Relaxed structures from a DFT study of interstitial Si at the C core of the basal 90° Shockley partial in SiC (P63mc)

They can include metastable forms and reference structures, such as a clean host or a free molecule. Learned potentials proposed many of the starting structures, and made any amorphous part.

The defect in the perfect supercell (C448Si449, charge +1, net moment 1 μB), relaxed in r2SCAN:
897
Lattice="18.6574 -20.1532 -1.5388 18.6574 20.1532 1.5388 0 0 12.3107" pbc="T T T"
Si 17.77 -17.663 0.003
C 17.769 -15.763 -0.004
Si 15.991 -15.124 0.001
Si 21.335 -15.113 0.003
C 15.993 -13.236 0.001
C 21.327 -13.228 0.001
Si 14.215 -12.6 0.002
Si 19.548 -12.601 0.001
Si 24.882 -12.592 0.003
C 14.217 -10.707 0.002
C 19.546 -10.707 0.001
C 24.876 -10.7 0.002
Si 10.664 -10.079 0.001
Si 15.993 -10.082 0.001
Si 21.322 -10.08 0.001
Si 26.651 -10.078 0.002
C 10.666 -8.191 0.002
C 15.994 -8.194 0.002
C 21.32 -8.192 0.002
C 26.647 -8.19 0.002
Si 7.115 -7.558 0.002
Si 12.444 -7.561 0.002
Si 17.77 -7.562 0.002
Si 23.095 -7.56 0.002
Si 28.421 -7.561 0.002
C 7.119 -5.662 0.002
C 12.447 -5.667 0.002
C 17.771 -5.667 0.002
C 23.094 -5.665 0.002
C 28.418 -5.665 0.002
Si 5.346 -5.036 0.002
Si 10.674 -5.041 0.002
Si 15.996 -5.043 0.002
Si 21.318 -5.041 0.002
Si 26.639 -5.041 0.002
Si 31.958 -5.049 0.002
C 10.68 -3.153 0.002
C 15.998 -3.154 0.002
C 21.318 -3.153 0.002
C 26.636 -3.152 0.002
C 5.365 -3.145 0.002
C 31.952 -3.149 0.002
Si 3.602 -2.499 0.002
Si 8.909 -2.519 0.002
Si 14.225 -2.522 0.002
Si 19.543 -2.521 0.002
Si 24.86 -2.52 0.002
Si 30.165 -2.519 0.002
C 35.021 -0.746 0.002
C 3.608 -0.602 0.002
C 8.909 -0.624 0.002
C 14.225 -0.627 0.002
C 19.544 -0.626 0.002
C 24.861 -0.625 0.002
C 30.162 -0.627 0.002
Si 0.369 -0.022 0.002
Si 5.385 0.01 0.002
Si 10.683 -0.001 0.002
Si 15.999 -0.003 0.002
Si 21.317 -0.001 0.002
Si 26.633 0 0.002
Si 31.925 -0.003 0.002
C 18.664 -18.25 1.549
Si 20.453 -17.624 1.543
C 15.098 -15.739 1.543
C 20.441 -15.736 1.541
Si 18.659 -15.122 1.538
C 13.325 -13.229 1.541
C 18.658 -13.235 1.538
C 23.994 -13.223 1.542
Si 16.881 -12.6 1.54
Si 22.215 -12.595 1.541
C 11.551 -10.703 1.54
C 16.881 -10.707 1.54
C 22.211 -10.703 1.54
Si 13.328 -10.08 1.54
Si 18.657 -10.081 1.54
Si 23.986 -10.078 1.541
C 8.001 -8.189 1.54
C 13.33 -8.193 1.54
C 18.657 -8.194 1.54
C 23.983 -8.19 1.541
C 29.309 -8.192 1.541
Si 9.78 -7.56 1.54
Si 15.107 -7.562 1.54
Si 20.432 -7.561 1.54
Si 25.758 -7.559 1.541
C 9.785 -5.665 1.54
C 15.11 -5.667 1.54
C 20.432 -5.666 1.54
C 25.755 -5.665 1.541
C 31.079 -5.668 1.543
Si 8.012 -5.04 1.54
Si 13.335 -5.042 1.54
Si 18.657 -5.042 1.54
Si 23.979 -5.041 1.54
Si 29.299 -5.043 1.542
C 8.023 -3.151 1.541
C 13.339 -3.154 1.54
C 18.658 -3.154 1.54
C 23.977 -3.152 1.541
C 29.293 -3.153 1.545
Si 6.256 -2.516 1.544
Si 11.566 -2.521 1.54
Si 16.884 -2.522 1.54
Si 22.202 -2.52 1.54
Si 27.516 -2.52 1.542
C 6.256 -0.62 1.545
C 11.566 -0.626 1.54
C 16.884 -0.627 1.54
C 22.203 -0.625 1.54
C 27.516 -0.626 1.543
Si 8.029 0.003 1.542
Si 13.34 -0.002 1.54
Si 18.658 -0.002 1.54
Si 23.976 0 1.541
Si 29.285 0 1.547
C 2.715 1.92 1.547
C 8.019 1.891 1.542
C 13.338 1.887 1.541
C 18.659 1.888 1.54
C 23.981 1.889 1.54
C 29.304 1.887 1.542
C 34.629 1.887 1.544
Si 4.486 2.544 1.542
Si 9.793 2.521 1.541
Si 15.112 2.517 1.54
Si 20.434 2.519 1.54
Si 25.756 2.521 1.541
Si 31.078 2.52 1.544
C 4.462 4.429 1.54
C 9.785 4.415 1.541
C 15.109 4.412 1.541
C 20.435 4.415 1.54
C 25.761 4.415 1.54
C 31.09 4.412 1.541
Si 8.01 5.042 1.541
Si 13.333 5.034 1.541
Si 18.659 5.036 1.54
Si 23.985 5.039 1.54
Si 29.312 5.038 1.541
C 8.001 6.929 1.541
C 13.327 6.922 1.541
C 18.658 6.926 1.54
C 23.987 6.929 1.54
C 29.317 6.925 1.54
Si 11.55 7.554 1.541
Si 16.881 7.552 1.541
Si 22.211 7.559 1.54
Si 27.54 7.557 1.54
C 11.545 9.448 1.541
C 16.878 9.449 1.54
C 22.211 9.456 1.54
C 27.543 9.451 1.54
Si 13.319 10.066 1.54
Si 18.655 10.07 1.54
Si 23.99 10.077 1.54
C 13.314 11.957 1.54
C 18.648 11.968 1.54
C 23.992 11.966 1.54
Si 15.088 12.573 1.54
Si 20.435 12.592 1.54
C 15.082 14.474 1.54
C 20.421 14.514 1.54
Si 18.578 14.942 1.54
Si 18.588 17.21 1.541
Si 16.306 17.592 1.54
C 17.706 18.907 1.541
Si 18.684 -20.12 1.554
Si 32.761 -2.522 1.598
C 32.759 -0.627 1.588
Si 2.804 0.048 1.589
Si 34.507 0.021 1.611
C 1.074 -0.544 1.654
Si 17.767 -17.625 3.083
C 17.768 -15.737 3.08
Si 15.99 -15.113 3.081
Si 21.331 -15.112 3.08
C 15.991 -13.229 3.08
C 21.326 -13.227 3.079
Si 14.214 -12.597 3.079
Si 19.547 -12.599 3.078
Si 24.881 -12.593 3.08
C 14.216 -10.704 3.079
C 19.545 -10.706 3.078
C 24.875 -10.701 3.08
Si 10.664 -10.079 3.079
Si 15.993 -10.081 3.079
Si 21.322 -10.079 3.079
Si 26.65 -10.079 3.08
C 10.666 -8.191 3.079
C 15.994 -8.193 3.079
C 21.32 -8.192 3.079
C 26.646 -8.191 3.08
Si 7.116 -7.559 3.079
Si 12.444 -7.561 3.079
Si 17.77 -7.561 3.079
Si 23.094 -7.559 3.079
Si 28.42 -7.562 3.08
C 7.122 -5.665 3.08
C 12.448 -5.667 3.079
C 17.771 -5.667 3.079
C 23.093 -5.665 3.079
C 28.416 -5.667 3.081
Si 31.951 -5.055 3.093
Si 5.35 -5.04 3.081
Si 10.674 -5.042 3.079
Si 15.997 -5.043 3.079
Si 21.318 -5.041 3.079
Si 26.638 -5.042 3.08
C 5.387 -3.152 3.094
C 10.681 -3.153 3.08
C 15.999 -3.154 3.079
C 21.317 -3.153 3.079
C 26.635 -3.152 3.081
C 31.921 -3.166 3.115
Si 3.638 -2.512 3.112
Si 8.91 -2.519 3.081
Si 14.226 -2.522 3.079
Si 19.543 -2.521 3.079
Si 24.86 -2.52 3.08
Si 30.155 -2.522 3.098
C 3.638 -0.617 3.116
C 8.91 -0.624 3.081
C 14.226 -0.627 3.079
C 19.543 -0.626 3.079
C 24.86 -0.625 3.08
C 30.155 -0.627 3.097
C 35.541 -0.621 3.052
Si 5.395 0.01 3.098
Si 10.684 -0.001 3.08
Si 15.999 -0.003 3.079
Si 21.316 -0.001 3.079
Si 26.632 0 3.082
Si 31.915 0.008 3.113
C 5.361 1.897 3.083
C 10.678 1.888 3.08
C 15.999 1.887 3.079
C 21.32 1.888 3.079
C 26.642 1.889 3.08
C 31.964 1.892 3.088
Si 7.135 2.527 3.082
Si 12.452 2.518 3.08
Si 17.773 2.518 3.079
Si 23.094 2.52 3.079
Si 28.416 2.521 3.082
Si 33.744 2.527 3.09
C 7.122 4.419 3.08
C 12.446 4.413 3.08
C 17.772 4.413 3.079
C 23.098 4.416 3.079
C 28.424 4.415 3.08
Si 5.345 5.046 3.082
Si 10.671 5.037 3.08
Si 15.996 5.035 3.079
Si 21.322 5.038 3.079
Si 26.648 5.039 3.079
Si 31.977 5.039 3.08
C 10.664 6.925 3.08
C 15.993 6.924 3.079
C 21.323 6.928 3.079
C 26.651 6.928 3.079
Si 8.887 7.558 3.08
Si 14.214 7.55 3.079
Si 19.546 7.556 3.079
Si 24.875 7.559 3.079
Si 30.206 7.557 3.079
C 14.209 9.445 3.08
C 8.882 9.451 3.08
C 19.545 9.453 3.079
C 24.877 9.454 3.079
Si 10.656 10.072 3.08
Si 15.984 10.06 3.081
Si 21.323 10.076 3.079
Si 26.656 10.075 3.079
C 15.975 11.948 3.084
C 21.323 11.971 3.079
Si 12.426 12.587 3.081
Si 17.751 12.559 3.1
Si 23.106 12.597 3.079
C 17.729 14.449 3.117
C 23.108 14.493 3.078
Si 15.945 15.059 3.108
Si 21.336 15.123 3.089
C 21.426 17.008 3.118
C 15.874 16.94 3.169
Si 19.734 17.738 3.317
C 18.661 -18.26 4.618
Si 20.444 -17.63 4.618
C 15.1 -15.742 4.618
C 20.439 -15.738 4.618
Si 18.66 -15.113 4.618
C 13.326 -13.228 4.618
C 18.659 -13.228 4.618
C 23.992 -13.226 4.618
Si 16.881 -12.597 4.618
Si 22.214 -12.595 4.618
C 11.551 -10.703 4.618
C 16.881 -10.705 4.618
C 22.21 -10.703 4.618
Si 13.328 -10.08 4.618
Si 18.657 -10.081 4.618
Si 23.986 -10.078 4.618
C 8.001 -8.189 4.618
C 13.331 -8.192 4.618
C 18.657 -8.194 4.618
C 23.982 -8.191 4.618
C 29.308 -8.194 4.619
Si 9.78 -7.56 4.618
Si 15.107 -7.561 4.618
Si 20.432 -7.561 4.618
Si 25.756 -7.56 4.618
C 9.786 -5.666 4.619
C 15.11 -5.667 4.618
C 20.432 -5.666 4.618
C 25.753 -5.666 4.618
C 31.071 -5.674 4.626
Si 8.013 -5.04 4.619
Si 13.336 -5.043 4.618
Si 18.657 -5.042 4.618
Si 23.977 -5.041 4.618
Si 29.295 -5.046 4.623
C 8.029 -3.152 4.623
C 13.341 -3.154 4.618
C 18.658 -3.154 4.618
C 23.974 -3.152 4.617
C 29.283 -3.157 4.629
Si 6.265 -2.517 4.628
Si 11.569 -2.521 4.618
Si 16.884 -2.522 4.618
Si 22.201 -2.52 4.618
Si 27.511 -2.521 4.624
Si 32.85 -2.522 4.626
C 0.903 -0.619 4.627
C 6.266 -0.622 4.63
C 11.569 -0.626 4.617
C 16.884 -0.627 4.618
C 22.201 -0.625 4.618
C 27.513 -0.625 4.624
C 32.859 -0.626 4.619
Si 2.695 0.006 4.624
Si 8.034 0.002 4.624
Si 13.342 -0.002 4.618
Si 18.658 -0.002 4.618
Si 23.973 0 4.618
Si 29.282 0.002 4.629
Si 34.643 0 4.618
C 2.68 1.891 4.619
C 8.019 1.891 4.62
C 13.339 1.887 4.618
C 18.659 1.887 4.618
C 23.98 1.889 4.618
C 29.303 1.89 4.622
C 34.646 1.886 4.618
Si 4.462 2.525 4.619
Si 9.793 2.521 4.62
Si 15.113 2.517 4.618
Si 20.434 2.519 4.618
Si 25.754 2.522 4.618
Si 31.078 2.526 4.624
C 4.451 4.417 4.618
C 9.784 4.415 4.619
C 15.11 4.412 4.618
C 20.435 4.415 4.618
C 25.76 4.416 4.618
C 31.088 4.416 4.62
Si 8.008 5.04 4.619
Si 13.333 5.035 4.619
Si 18.659 5.036 4.618
Si 23.984 5.04 4.618
Si 29.311 5.041 4.619
C 8 6.928 4.619
C 13.328 6.923 4.619
C 18.659 6.926 4.618
C 23.987 6.929 4.618
C 29.316 6.927 4.618
Si 11.551 7.554 4.619
Si 16.881 7.552 4.619
Si 22.211 7.559 4.618
Si 27.54 7.559 4.618
C 11.545 9.448 4.619
C 16.879 9.448 4.619
C 22.211 9.456 4.618
C 27.543 9.452 4.618
Si 13.319 10.066 4.619
Si 18.658 10.066 4.622
Si 23.99 10.077 4.618
C 13.312 11.954 4.621
C 18.658 11.954 4.626
C 23.991 11.967 4.618
Si 15.085 12.574 4.629
Si 20.434 12.596 4.62
C 15.071 14.465 4.64
C 20.434 14.497 4.619
Si 18.659 15.114 4.628
Si 16.878 17.639 4.626
C 18.666 17.012 4.68
Si 17.767 -17.625 6.153
C 17.768 -15.737 6.156
Si 15.99 -15.113 6.155
Si 21.331 -15.112 6.156
C 15.991 -13.229 6.157
C 21.326 -13.227 6.157
Si 14.214 -12.597 6.157
Si 19.547 -12.599 6.158
Si 24.88 -12.594 6.156
C 14.216 -10.704 6.157
C 19.545 -10.706 6.158
C 24.874 -10.701 6.156
Si 10.664 -10.079 6.157
Si 15.993 -10.081 6.157
Si 21.321 -10.08 6.157
Si 26.649 -10.079 6.157
C 10.666 -8.191 6.157
C 15.994 -8.193 6.157
C 21.32 -8.192 6.157
C 26.644 -8.192 6.157
Si 7.114 -7.558 6.157
Si 12.444 -7.561 6.157
Si 17.77 -7.562 6.157
Si 23.094 -7.56 6.157
Si 28.417 -7.564 6.157
C 7.119 -5.662 6.157
C 12.449 -5.667 6.157
C 17.771 -5.667 6.157
C 23.093 -5.665 6.157
C 28.409 -5.67 6.157
Si 5.345 -5.036 6.157
Si 10.676 -5.042 6.157
Si 15.997 -5.043 6.157
Si 21.317 -5.041 6.157
Si 26.634 -5.043 6.157
Si 31.965 -5.047 6.157
C 10.686 -3.154 6.157
C 15.999 -3.154 6.157
C 21.317 -3.153 6.157
C 26.627 -3.154 6.157
C 31.963 -3.156 6.157
C 5.358 -3.146 6.157
Si 3.584 -2.513 6.157
Si 8.919 -2.52 6.157
Si 14.226 -2.522 6.157
Si 19.543 -2.521 6.157
Si 24.855 -2.52 6.157
Si 30.181 -2.522 6.157
C 3.581 -0.62 6.157
C 8.92 -0.625 6.157
C 14.226 -0.627 6.157
C 19.543 -0.626 6.157
C 24.855 -0.625 6.157
C 30.189 -0.626 6.157
C 35.54 -0.626 6.157
Si 0.008 0.008 6.157
Si 5.364 0.004 6.157
Si 10.689 0 6.157
Si 15.999 -0.003 6.157
Si 21.316 -0.001 6.157
Si 26.625 0.001 6.157
Si 31.968 0 6.157
C 5.349 1.891 6.157
C 10.68 1.888 6.157
C 15.999 1.886 6.157
C 21.32 1.888 6.157
C 26.639 1.89 6.157
C 31.974 1.888 6.157
Si 7.128 2.522 6.157
Si 12.453 2.519 6.157
Si 17.773 2.518 6.157
Si 23.094 2.52 6.157
Si 28.413 2.524 6.157
Si 33.752 2.519 6.157
C 7.118 4.416 6.157
C 12.447 4.413 6.157
C 17.772 4.413 6.157
C 23.098 4.415 6.157
C 28.423 4.417 6.157
Si 5.341 5.041 6.157
Si 10.671 5.037 6.157
Si 15.996 5.035 6.157
Si 21.322 5.038 6.157
Si 26.647 5.041 6.157
Si 31.979 5.04 6.157
C 10.664 6.925 6.157
C 15.993 6.924 6.157
C 21.323 6.928 6.157
C 26.651 6.928 6.157
Si 8.887 7.557 6.157
Si 14.216 7.552 6.157
Si 19.547 7.554 6.158
Si 24.875 7.559 6.157
Si 30.206 7.557 6.157
C 14.213 9.448 6.157
C 19.548 9.45 6.159
C 8.881 9.451 6.157
C 24.877 9.454 6.157
Si 10.656 10.071 6.157
Si 15.99 10.067 6.159
Si 21.324 10.077 6.157
Si 26.656 10.076 6.157
C 15.988 11.956 6.16
C 21.324 11.969 6.157
Si 12.423 12.585 6.161
Si 17.764 12.59 6.16
Si 23.104 12.598 6.157
C 17.761 14.489 6.159
C 23.107 14.495 6.157
Si 15.979 15.107 6.16
Si 21.333 15.119 6.159
C 15.979 17.002 6.157
C 21.344 17.012 6.162
Si 19.558 17.64 6.196
Si 18.684 -20.12 7.683
C 18.664 -18.251 7.688
Si 20.453 -17.624 7.693
C 15.098 -15.739 7.693
C 20.441 -15.736 7.695
Si 18.659 -15.122 7.699
C 13.325 -13.229 7.696
C 18.658 -13.235 7.698
C 23.993 -13.223 7.694
Si 16.881 -12.6 7.697
Si 22.215 -12.596 7.695
C 11.551 -10.703 7.696
C 16.881 -10.707 7.696
C 22.21 -10.703 7.696
Si 13.329 -10.081 7.696
Si 18.657 -10.081 7.697
Si 23.986 -10.078 7.696
C 8.001 -8.189 7.695
C 13.331 -8.193 7.696
C 18.657 -8.194 7.696
C 23.982 -8.191 7.696
C 29.308 -8.194 7.695
Si 9.78 -7.56 7.696
Si 15.107 -7.562 7.696
Si 20.432 -7.561 7.696
Si 25.756 -7.56 7.696
C 9.786 -5.666 7.695
C 15.11 -5.668 7.696
C 20.432 -5.666 7.696
C 25.753 -5.666 7.697
C 31.071 -5.674 7.688
Si 8.013 -5.04 7.695
Si 13.336 -5.043 7.696
Si 18.657 -5.042 7.696
Si 23.977 -5.041 7.696
Si 29.295 -5.046 7.691
C 8.029 -3.152 7.691
C 13.341 -3.154 7.696
C 18.658 -3.154 7.696
C 23.974 -3.152 7.697
C 29.283 -3.157 7.685
Si 6.265 -2.517 7.686
Si 11.569 -2.521 7.696
Si 16.884 -2.522 7.696
Si 22.201 -2.52 7.696
Si 27.511 -2.521 7.69
Si 32.849 -2.522 7.688
C 0.903 -0.619 7.687
C 6.266 -0.622 7.684
C 11.569 -0.626 7.697
C 16.884 -0.627 7.696
C 22.201 -0.625 7.696
C 27.513 -0.625 7.69
C 32.859 -0.626 7.695
Si 2.695 0.006 7.69
Si 8.034 0.002 7.69
Si 13.342 -0.002 7.696
Si 18.658 -0.002 7.696
Si 23.973 0 7.696
Si 29.282 0.002 7.685
Si 34.643 0 7.696
C 2.68 1.891 7.695
C 8.019 1.891 7.694
C 13.339 1.887 7.696
C 18.659 1.887 7.696
C 23.98 1.889 7.696
C 29.303 1.89 7.692
C 34.646 1.886 7.696
Si 4.462 2.525 7.695
Si 9.793 2.521 7.694
Si 15.113 2.517 7.696
Si 20.434 2.519 7.696
Si 25.754 2.522 7.696
Si 31.078 2.526 7.69
C 4.451 4.417 7.696
C 9.784 4.415 7.695
C 15.11 4.412 7.696
C 20.435 4.414 7.696
C 25.76 4.416 7.696
C 31.088 4.416 7.694
Si 8.008 5.04 7.695
Si 13.334 5.035 7.696
Si 18.659 5.035 7.696
Si 23.984 5.04 7.696
Si 29.311 5.041 7.695
C 8 6.927 7.695
C 13.329 6.924 7.696
C 18.659 6.925 7.696
C 23.987 6.929 7.696
C 29.317 6.927 7.696
Si 11.552 7.555 7.696
Si 16.882 7.552 7.696
Si 22.211 7.559 7.696
Si 27.54 7.558 7.696
C 11.547 9.449 7.696
C 16.881 9.448 7.696
C 22.212 9.455 7.696
C 27.543 9.452 7.696
Si 13.323 10.069 7.696
Si 18.658 10.072 7.696
Si 23.99 10.077 7.696
C 13.32 11.958 7.696
C 18.657 11.965 7.696
C 23.991 11.968 7.696
Si 15.095 12.588 7.696
Si 20.435 12.597 7.696
C 15.091 14.487 7.696
C 20.436 14.496 7.696
Si 18.656 15.111 7.696
C 18.656 17 7.696
Si 16.875 17.631 7.696
Si 17.77 -17.663 9.233
C 17.769 -15.763 9.24
Si 15.991 -15.124 9.236
Si 21.335 -15.113 9.233
C 15.993 -13.236 9.235
C 21.327 -13.228 9.235
Si 14.215 -12.6 9.235
Si 19.548 -12.601 9.235
Si 24.881 -12.592 9.234
C 14.217 -10.707 9.235
C 19.546 -10.707 9.235
C 24.875 -10.7 9.234
Si 10.664 -10.079 9.235
Si 15.993 -10.082 9.235
Si 21.322 -10.08 9.235
Si 26.651 -10.078 9.234
C 10.666 -8.191 9.235
C 15.994 -8.194 9.235
C 21.32 -8.192 9.235
C 26.646 -8.191 9.235
Si 7.116 -7.559 9.235
Si 12.444 -7.561 9.235
Si 17.77 -7.562 9.235
Si 23.094 -7.56 9.235
Si 28.42 -7.562 9.234
C 7.122 -5.665 9.234
C 12.448 -5.667 9.235
C 17.771 -5.668 9.235
C 23.093 -5.666 9.235
C 28.416 -5.667 9.233
Si 31.951 -5.055 9.221
Si 5.35 -5.04 9.232
Si 10.674 -5.042 9.235
Si 15.997 -5.043 9.235
Si 21.318 -5.041 9.235
Si 26.638 -5.042 9.234
C 5.387 -3.152 9.219
C 10.681 -3.153 9.234
C 15.999 -3.154 9.235
C 21.317 -3.153 9.235
C 26.635 -3.152 9.233
C 31.921 -3.166 9.199
Si 3.638 -2.512 9.202
Si 8.91 -2.519 9.233
Si 14.226 -2.522 9.235
Si 19.543 -2.521 9.235
Si 24.86 -2.52 9.234
Si 30.155 -2.522 9.216
C 3.638 -0.617 9.198
C 8.91 -0.624 9.233
C 14.226 -0.627 9.235
C 19.543 -0.626 9.235
C 24.86 -0.625 9.234
C 30.155 -0.627 9.217
Si 5.395 0.01 9.216
Si 10.684 -0.001 9.234
Si 15.999 -0.003 9.235
Si 21.316 -0.001 9.235
Si 26.632 0 9.232
Si 31.915 0.008 9.201
C 5.361 1.897 9.231
C 10.678 1.888 9.234
C 15.999 1.886 9.235
C 21.32 1.888 9.235
C 26.642 1.889 9.234
C 31.964 1.892 9.226
Si 7.135 2.527 9.232
Si 12.452 2.518 9.234
Si 17.773 2.518 9.235
Si 23.094 2.52 9.235
Si 28.416 2.521 9.233
Si 33.744 2.527 9.224
C 7.122 4.419 9.234
C 12.447 4.413 9.234
C 17.772 4.413 9.235
C 23.098 4.415 9.235
C 28.424 4.415 9.234
Si 5.345 5.046 9.232
Si 10.671 5.037 9.234
Si 15.996 5.035 9.235
Si 21.322 5.038 9.235
Si 26.648 5.039 9.235
Si 31.977 5.039 9.234
C 10.664 6.925 9.234
C 15.993 6.924 9.234
C 21.323 6.928 9.235
C 26.652 6.928 9.235
Si 8.887 7.557 9.234
Si 14.216 7.552 9.235
Si 19.547 7.554 9.234
Si 24.875 7.559 9.235
Si 30.206 7.557 9.235
C 14.213 9.448 9.235
C 19.548 9.45 9.233
C 8.881 9.45 9.234
C 24.877 9.454 9.235
Si 10.656 10.071 9.234
Si 15.99 10.067 9.233
Si 21.324 10.077 9.234
Si 26.656 10.076 9.235
C 15.988 11.956 9.231
C 21.324 11.969 9.235
Si 12.423 12.585 9.231
Si 17.764 12.59 9.232
Si 23.104 12.598 9.235
C 17.761 14.489 9.233
C 23.107 14.495 9.235
Si 15.979 15.107 9.231
Si 21.333 15.119 9.232
C 15.979 17.002 9.235
C 21.344 17.012 9.23
Si 19.558 17.64 9.196
C 35.541 -0.621 9.262
Si 32.761 -2.522 10.716
C 32.759 -0.627 10.726
C 1.073 -0.544 10.66
Si 2.804 0.048 10.725
Si 34.507 0.021 10.703
C 18.666 17.012 10.711
C 18.677 -18.324 10.774
Si 20.475 -17.628 10.773
C 15.097 -15.746 10.774
C 20.441 -15.742 10.773
Si 18.659 -15.125 10.773
C 13.326 -13.231 10.774
C 18.659 -13.237 10.774
C 23.995 -13.22 10.774
Si 16.882 -12.602 10.774
Si 22.216 -12.595 10.773
C 11.551 -10.704 10.774
C 16.881 -10.709 10.774
C 22.211 -10.702 10.773
Si 13.329 -10.081 10.774
Si 18.657 -10.082 10.774
Si 23.987 -10.078 10.774
C 8.001 -8.189 10.774
C 13.331 -8.193 10.774
C 18.657 -8.194 10.774
C 23.983 -8.19 10.774
C 29.31 -8.192 10.773
Si 9.78 -7.56 10.774
Si 15.107 -7.562 10.774
Si 20.432 -7.561 10.774
Si 25.758 -7.559 10.774
C 9.785 -5.665 10.773
C 15.11 -5.668 10.774
C 20.432 -5.667 10.774
C 25.755 -5.665 10.774
C 31.079 -5.668 10.771
Si 8.012 -5.04 10.773
Si 13.335 -5.042 10.774
Si 18.657 -5.042 10.774
Si 23.979 -5.041 10.774
Si 29.299 -5.043 10.772
C 8.023 -3.151 10.773
C 13.339 -3.154 10.774
C 18.658 -3.154 10.774
C 23.977 -3.152 10.774
C 29.293 -3.153 10.769
Si 6.256 -2.516 10.77
Si 11.566 -2.521 10.774
Si 16.884 -2.522 10.774
Si 22.202 -2.521 10.774
Si 27.516 -2.52 10.772
C 6.256 -0.62 10.768
C 11.566 -0.626 10.774
C 16.884 -0.627 10.774
C 22.203 -0.626 10.774
C 27.516 -0.626 10.771
Si 8.029 0.003 10.772
Si 13.34 -0.002 10.774
Si 18.658 -0.002 10.774
Si 23.976 0 10.773
Si 29.285 0 10.767
C 2.715 1.92 10.767
C 8.019 1.892 10.772
C 13.338 1.887 10.773
C 18.659 1.887 10.774
C 23.981 1.889 10.774
C 29.304 1.887 10.771
C 34.629 1.887 10.77
Si 4.486 2.544 10.772
Si 9.793 2.521 10.773
Si 15.112 2.517 10.774
Si 20.434 2.519 10.774
Si 25.756 2.521 10.773
Si 31.078 2.52 10.77
C 4.462 4.429 10.774
C 9.785 4.415 10.773
C 15.109 4.412 10.773
C 20.435 4.415 10.774
C 25.761 4.415 10.774
C 31.09 4.412 10.773
Si 8.009 5.042 10.773
Si 13.333 5.035 10.773
Si 18.659 5.036 10.774
Si 23.985 5.039 10.773
Si 29.312 5.038 10.773
C 8.001 6.928 10.773
C 13.328 6.923 10.773
C 18.659 6.926 10.773
C 23.987 6.929 10.773
C 29.317 6.925 10.774
Si 11.55 7.553 10.773
Si 16.881 7.552 10.773
Si 22.211 7.559 10.774
Si 27.54 7.558 10.774
C 11.545 9.448 10.773
C 16.879 9.447 10.773
C 22.211 9.456 10.774
C 27.543 9.452 10.774
Si 13.319 10.066 10.773
Si 18.658 10.066 10.769
Si 23.99 10.077 10.773
C 13.312 11.954 10.771
C 18.658 11.954 10.766
C 23.992 11.967 10.773
Si 15.085 12.574 10.762
Si 20.434 12.596 10.772
C 15.071 14.465 10.752
C 20.434 14.497 10.773
Si 18.659 15.114 10.763
Si 16.878 17.639 10.765
Si 19.734 17.738 12.075
C 15.874 16.94 12.222
C 5.364 1.899 12.312
C 10.677 1.888 12.312
C 15.998 1.887 12.312
C 21.32 1.888 12.312
C 26.643 1.888 12.312
C 31.965 1.883 12.312
Si 7.137 2.527 12.312
Si 12.452 2.518 12.312
Si 17.773 2.518 12.312
Si 23.095 2.52 12.312
Si 28.417 2.52 12.312
Si 33.74 2.519 12.312
C 7.123 4.42 12.312
C 12.446 4.412 12.312
C 17.772 4.413 12.312
C 23.098 4.415 12.312
C 28.425 4.413 12.312
Si 10.671 5.037 12.312
Si 15.996 5.035 12.312
Si 21.322 5.038 12.312
Si 26.648 5.039 12.312
Si 31.977 5.037 12.312
Si 5.349 5.051 12.312
C 10.664 6.925 12.312
C 15.993 6.924 12.312
C 21.323 6.928 12.312
C 26.652 6.927 12.312
Si 8.887 7.558 12.312
Si 14.214 7.55 12.312
Si 19.546 7.556 12.312
Si 24.876 7.559 12.312
Si 30.206 7.556 12.312
C 14.209 9.444 12.312
C 8.882 9.451 12.312
C 19.545 9.453 12.312
C 24.877 9.454 12.312
Si 10.656 10.072 12.312
Si 15.984 10.06 12.311
Si 21.323 10.076 12.313
Si 26.656 10.075 12.312
C 15.975 11.948 12.308
C 21.323 11.971 12.313
Si 12.426 12.587 12.311
Si 17.751 12.559 12.292
Si 23.106 12.597 12.313
C 17.729 14.449 12.275
C 23.108 14.493 12.313
Si 15.945 15.059 12.284
Si 21.335 15.123 12.303
C 21.426 17.008 12.274
